Relaxed structures: I-42d CuBS2(101) on Fm-3m MgS(100)

2 cells of CuBS2(101) on 4 of MgS(100), with [010] along [001]; the film is strained by +4.1% and +0.7% in the plane and −2.1% along its normal. The learned potential PET-MAD placed the film on the substrate, for up to three pairs of terminations. DFT then relaxed up to 6 Å on each side of the interface, with the rest of the substrate held and the rest of the film rigid, and the same atoms of each slab alone.

The interface (20 B, 20 Cu, 28 Mg and 68 S atoms), relaxed in r2SCAN+rVV10:
136
Lattice="3.6629 3.6629 0 -7.3259 7.3259 0 0 0 51.84" pbc="T T F"
S -1.833 5.491 6.765
S 1.83 5.491 6.765
S -5.496 9.153 6.765
S -1.833 9.153 6.765
Mg -0.003 3.662 6.949
Mg 3.66 3.662 6.949
Mg -3.666 7.325 6.949
Mg -0.003 7.325 6.949
Mg 1.831 1.831 9.377
Mg -1.832 5.494 9.377
Mg 1.831 5.494 9.377
Mg -1.832 9.156 9.377
S -0.001 3.66 9.456
S -3.664 7.323 9.456
S -0.001 7.323 9.456
S -3.664 10.986 9.456
Mg 0 0 12.02
S -1.831 1.832 12.02
S 1.831 1.832 12.02
Mg -3.663 3.663 12.02
Mg 0 3.663 12.02
S -5.494 5.494 12.02
S -1.831 5.494 12.02
Mg -3.663 7.326 12.02
S 0 0 14.61
Mg -1.831 1.832 14.61
Mg 1.831 1.832 14.61
S -3.663 3.663 14.61
S 0 3.663 14.61
Mg -5.494 5.494 14.61
Mg -1.831 5.494 14.61
S -3.663 7.326 14.61
Mg 0 0 17.201
S -1.831 1.832 17.201
S 1.831 1.832 17.201
Mg -3.663 3.663 17.201
Mg 0 3.663 17.201
S -5.494 5.494 17.201
S -1.831 5.494 17.201
Mg -3.663 7.326 17.201
S 0.015 3.644 19.716
Mg 1.826 5.494 19.717
Mg 1.836 1.836 19.823
S -7.284 7.289 19.85
S -0.039 7.358 19.759
Mg -1.83 9.147 19.832
Mg -1.846 5.502 19.857
S -3.693 7.345 19.904
S 1.809 5.509 22.142
Mg -0.046 3.685 22.231
Mg 0.037 7.266 22.288
Mg 3.569 3.722 22.413
S -1.803 5.45 22.441
Mg -3.61 7.282 22.588
S -1.843 9.117 22.598
S 1.756 1.866 22.665
Cu 1.6 2.903 24.674
Cu -4.744 5.014 24.724
S -3.815 6.981 25.146
S 1.81 5.04 25.166
Cu -0.281 5.058 26.009
Cu -5.859 6.928 26.107
S -0.953 7.196 26.377
S 0.896 1.72 26.501
B -1.08 1.728 26.823
B -2.898 7.257 26.762
S -1.491 3.648 27.221
S -3.322 9.143 27.281
B -3.296 4.106 27.782
B 2.188 2.269 27.86
S 2.078 4.183 28.248
S -3.408 6.017 28.174
Cu -0.114 4.516 28.823
Cu -5.573 6.343 28.843
S -0.044 6.739 29.402
S -5.534 8.553 29.448
Cu -0.417 1.24 30.009
Cu -2.248 6.734 30.009
S -0.753 3.384 30.713
S -2.585 8.878 30.713
B -2.7 3.493 31.042
B -4.531 8.987 31.042
S 2.365 3.496 31.573
S -3.13 5.327 31.573
B 0.528 3.93 32.098
B -4.967 5.761 32.098
S 0.42 5.875 32.424
S -5.075 7.706 32.424
Cu 0.11 0.72 33.135
Cu -1.721 6.214 33.135
S 0.086 2.939 33.703
S -1.745 8.433 33.703
Cu -2.127 2.95 34.274
Cu -3.959 8.445 34.274
S 3.03 3.263 34.978
S -2.464 5.094 34.978
B 1.084 3.372 35.307
B -4.411 5.203 35.307
S 0.654 5.206 35.838
S -4.84 7.038 35.838
B -1.183 5.64 36.363
B -6.677 7.472 36.363
S 0.54 2.091 36.689
S -1.291 7.585 36.689
Cu -1.6 2.431 37.4
Cu -3.432 7.925 37.4
S -1.625 4.649 37.968
S -3.456 10.144 37.968
Cu 1.656 2.83 38.539
Cu -3.838 4.661 38.539
S 1.32 4.974 39.243
S -4.175 6.805 39.243
B -0.627 5.083 39.572
B -6.121 6.914 39.572
S 0.775 1.423 40.103
S -1.057 6.917 40.103
B -1.067 1.857 40.613
B -2.898 7.351 40.613
S -1.166 3.789 40.952
S -2.998 9.283 40.952
Cu 2.194 2.272 41.739
Cu -3.3 4.104 41.739
S 2.164 4.528 42.202
S -3.33 6.359 42.202
Cu -0.03 4.438 42.821
Cu -5.524 6.269 42.821
S -0.402 6.557 43.522
S -5.897 8.388 43.522
B -0.603 1.317 43.837
B -2.435 6.811 43.837
B -2.671 3.826 44.271
B -4.503 9.321 44.271
S -0.954 3.109 44.481
S -2.785 8.603 44.481
S 2.573 3.642 45.093
S -2.922 5.474 45.093

The strained slab of I-42d CuBS2(101) alone (20 B, 20 Cu and 40 S atoms), relaxed in r2SCAN+rVV10:
80
Lattice="3.6629 3.6629 0 -7.3259 7.3259 0 0 0 33.6" pbc="T T F"
S 1.783 5.265 6.756
S -3.712 7.096 6.756
Cu 1.294 3.233 6.909
Cu -4.2 5.064 6.909
Cu -0.274 5.042 7.776
Cu -5.768 6.874 7.776
S 0.872 1.634 8.223
S -0.96 7.128 8.223
B -1.109 1.769 8.484
B -2.941 7.263 8.485
S -1.487 3.649 9.008
S -3.318 9.143 9.008
B 2.192 2.256 9.581
B -3.302 4.087 9.581
S 2.065 4.184 9.925
S -3.43 6.016 9.925
Cu -0.096 4.508 10.592
Cu -5.591 6.34 10.592
S -0.052 6.723 11.179
S -5.547 8.554 11.179
Cu -0.433 1.228 11.752
Cu -2.265 6.723 11.752
S -0.77 3.372 12.456
S -2.602 8.867 12.456
B -2.717 3.481 12.785
B -4.548 8.976 12.785
S 2.348 3.484 13.316
S -3.146 5.316 13.316
B 0.511 3.918 13.841
B -4.983 5.75 13.841
S 0.403 5.863 14.167
S -5.092 7.695 14.167
Cu 0.094 0.709 14.878
Cu -1.738 6.203 14.878
S 0.07 2.927 15.445
S -1.762 8.422 15.445
Cu -2.144 2.939 16.017
Cu -3.976 8.433 16.017
S 3.014 3.252 16.721
S -2.481 5.083 16.721
B 1.067 3.36 17.05
B -4.427 5.192 17.05
S 0.637 5.195 17.581
S -4.857 7.026 17.581
B -1.2 5.629 18.106
B -6.694 7.46 18.106
S 0.523 2.08 18.432
S -1.308 7.574 18.432
Cu -1.617 2.419 19.143
Cu -3.449 7.914 19.143
S -1.641 4.638 19.71
S -3.473 10.133 19.71
Cu 1.64 2.818 20.282
Cu -3.855 4.65 20.282
S 1.303 4.962 20.986
S -4.191 6.794 20.986
B -0.644 5.071 21.315
B -6.138 6.903 21.315
S 0.758 1.411 21.846
S -1.073 6.906 21.846
B -1.084 1.845 22.356
B -2.915 7.34 22.356
S -1.183 3.777 22.695
S -3.014 9.272 22.695
Cu 2.177 2.261 23.482
Cu -3.317 4.092 23.482
S 2.148 4.516 23.945
S -3.347 6.348 23.945
Cu -0.047 4.427 24.564
Cu -5.541 6.258 24.564
S -0.419 6.545 25.265
S -5.913 8.377 25.265
B -0.62 1.306 25.579
B -2.451 6.8 25.579
B -2.688 3.815 26.014
B -4.52 9.309 26.014
S -0.97 3.098 26.224
S -2.802 8.592 26.224
S 2.556 3.631 26.836
S -2.938 5.462 26.836

The interface (20 B, 20 Cu, 28 Mg and 68 S atoms), relaxed in r2SCAN+rVV10:
136
Lattice="3.6629 3.6629 0 -7.3259 7.3259 0 0 0 51.84" pbc="T T F"
S -1.833 5.491 6.581
S 1.83 5.491 6.581
S -5.496 9.153 6.581
S -1.833 9.153 6.581
Mg -0.003 3.662 6.765
Mg 3.66 3.662 6.765
Mg -3.666 7.325 6.765
Mg -0.003 7.325 6.765
Mg 1.831 1.831 9.193
Mg -1.832 5.494 9.193
Mg 1.831 5.494 9.193
Mg -1.832 9.156 9.193
S -0.001 3.66 9.273
S -3.664 7.323 9.273
S -0.001 7.323 9.273
S -3.664 10.986 9.273
Mg 0 0 11.836
S -1.831 1.832 11.836
S 1.831 1.832 11.836
Mg -3.663 3.663 11.836
Mg 0 3.663 11.836
S -5.494 5.494 11.836
S -1.831 5.494 11.836
Mg -3.663 7.326 11.836
S 0 0 14.426
Mg -1.831 1.832 14.426
Mg 1.831 1.832 14.426
S -3.663 3.663 14.426
S 0 3.663 14.426
Mg -5.494 5.494 14.426
Mg -1.831 5.494 14.426
S -3.663 7.326 14.426
Mg 0 0 17.017
S -1.831 1.832 17.017
S 1.831 1.832 17.017
Mg -3.663 3.663 17.017
Mg 0 3.663 17.017
S -5.494 5.494 17.017
S -1.831 5.494 17.017
Mg -3.663 7.326 17.017
S -3.662 3.668 19.549
S 0.013 3.654 19.579
Mg -1.835 5.503 19.598
S -7.322 7.324 19.644
S -3.679 7.345 19.597
Mg -1.823 1.826 19.654
Mg 1.831 1.834 19.674
Mg -5.498 5.501 19.665
Mg -3.659 3.662 22.029
Mg -0.009 3.672 22.071
S -1.832 5.506 22.126
Mg -3.66 7.33 22.114
Mg -7.319 7.33 22.218
S 1.822 1.841 22.344
S -1.847 1.852 22.271
S -5.466 5.472 22.305
S -3.616 10.4 25.212
S -1.772 4.883 25.316
S -4.132 6.866 25.84
S 1.352 5.042 25.879
B 2.065 3.325 26.042
B -3.411 5.146 26.12
B -0.428 5.387 26.541
B -5.923 7.244 26.464
S 1.145 1.922 26.787
S -0.705 7.409 26.82
Cu -0.96 2.293 27.503
Cu -2.822 7.794 27.488
S -2.721 10 28.111
S -0.886 4.49 28.165
Cu 2.337 2.671 28.562
Cu -3.167 4.52 28.568
S 2.05 4.825 29.379
S -3.451 6.668 29.373
B 0.117 4.932 29.73
B -5.39 6.767 29.708
S -0.319 6.78 30.244
S -5.814 8.611 30.244
B -0.325 1.72 30.769
B -2.156 7.214 30.769
S -0.433 3.665 31.095
S -2.264 9.159 31.095
Cu -2.574 4.004 31.807
Cu -4.405 9.499 31.807
S 2.897 4.392 32.374
S -2.598 6.223 32.374
Cu 0.683 4.403 32.946
Cu -4.811 6.235 32.946
S 0.346 6.547 33.65
S -5.148 8.379 33.65
B 0.231 1.162 33.978
B -1.6 6.656 33.978
S -0.199 2.996 34.509
S -2.03 8.491 34.509
B -2.035 3.43 35.034
B -3.867 8.925 35.034
S 3.351 3.544 35.36
S -2.144 5.375 35.36
Cu 1.21 3.884 36.072
Cu -4.284 5.715 36.072
S 1.186 6.102 36.639
S -4.309 7.934 36.639
Cu -1.028 6.114 37.211
Cu -6.522 7.946 37.211
S 0.467 2.764 37.915
S -1.364 8.258 37.915
B -1.48 2.872 38.243
B -3.311 8.367 38.243
S -1.909 4.707 38.774
S -3.741 10.201 38.774
B 1.748 3.309 39.299
B -3.746 5.141 39.299
S 1.64 5.255 39.625
S -3.854 7.086 39.625
Cu -0.501 5.594 40.337
Cu -5.995 7.426 40.337
S 1.332 2.312 40.902
S -0.499 7.806 40.902
Cu -0.88 2.269 41.473
Cu -2.711 7.763 41.473
S -1.21 4.426 42.164
S -3.041 9.92 42.164
B 2.35 2.726 42.5
B -3.144 4.558 42.5
S 1.919 4.548 43.063
S -3.575 6.38 43.063
B 0.048 4.928 43.594
B -5.446 6.76 43.594
S -0.106 6.906 43.85
S -5.601 8.737 43.85
Cu -0.343 2.114 44.298
Cu -2.175 7.609 44.298
Cu -2.161 3.677 45.147
Cu -3.993 9.171 45.147
S -0.127 4.145 45.319
S -5.621 5.977 45.319

The strained slab of I-42d CuBS2(101) alone (20 B, 20 Cu and 40 S atoms), relaxed in r2SCAN+rVV10:
80
Lattice="3.6629 3.6629 0 -7.3259 7.3259 0 0 0 33.6" pbc="T T F"
S -1.772 4.929 6.756
S -3.603 10.424 6.757
S 1.359 5.049 7.38
S -4.136 6.879 7.38
B 2.084 3.332 7.591
B -3.411 5.162 7.591
B -0.431 5.4 8.015
B -5.925 7.232 8.016
S 1.154 1.932 8.333
S -0.678 7.426 8.333
Cu -0.966 2.298 9.017
Cu -2.798 7.792 9.018
S -0.891 4.5 9.653
S -2.723 9.994 9.653
Cu 2.339 2.686 10.101
Cu -3.156 4.517 10.101
S 2.042 4.835 10.895
S -3.452 6.666 10.895
B 0.105 4.938 11.236
B -5.39 6.769 11.236
S -0.326 6.783 11.763
S -5.82 8.614 11.763
B -0.331 1.722 12.288
B -2.163 7.217 12.288
S -0.439 3.667 12.614
S -2.271 9.162 12.614
Cu -2.58 4.007 13.325
Cu -4.412 9.501 13.325
S 2.89 4.394 13.893
S -2.604 6.226 13.893
Cu 0.677 4.406 14.465
Cu -4.818 6.237 14.465
S 0.34 6.55 15.168
S -5.154 8.381 15.168
B 0.225 1.164 15.497
B -1.607 6.659 15.497
S -0.205 2.999 16.028
S -2.036 8.493 16.028
B -2.042 3.433 16.553
B -3.873 8.927 16.553
S 3.344 3.547 16.879
S -2.15 5.378 16.879
Cu 1.204 3.886 17.591
Cu -4.291 5.718 17.591
S 1.179 6.105 18.158
S -4.315 7.937 18.158
Cu -1.034 6.117 18.73
Cu -6.528 7.948 18.73
S 0.461 2.766 19.433
S -1.371 8.261 19.433
B -1.486 2.875 19.762
B -3.317 8.37 19.762
S -1.916 4.71 20.293
S -3.747 10.204 20.293
B 1.742 3.312 20.818
B -3.753 5.144 20.818
S 1.634 5.257 21.144
S -3.861 7.089 21.144
Cu -0.507 5.597 21.856
Cu -6.002 7.428 21.856
S 1.326 2.314 22.421
S -0.506 7.809 22.421
Cu -0.886 2.271 22.992
Cu -2.718 7.766 22.992
S -1.216 4.428 23.683
S -3.048 9.923 23.683
B 2.344 2.729 24.019
B -3.151 4.561 24.019
S 1.913 4.551 24.582
S -3.581 6.383 24.582
B 0.042 4.931 25.112
B -5.453 6.762 25.112
S -0.113 6.908 25.369
S -5.607 8.74 25.369
Cu -0.349 2.117 25.817
Cu -2.181 7.611 25.817
Cu -2.167 3.679 26.666
Cu -3.999 9.174 26.666
S -0.133 4.148 26.838
S -5.628 5.979 26.838
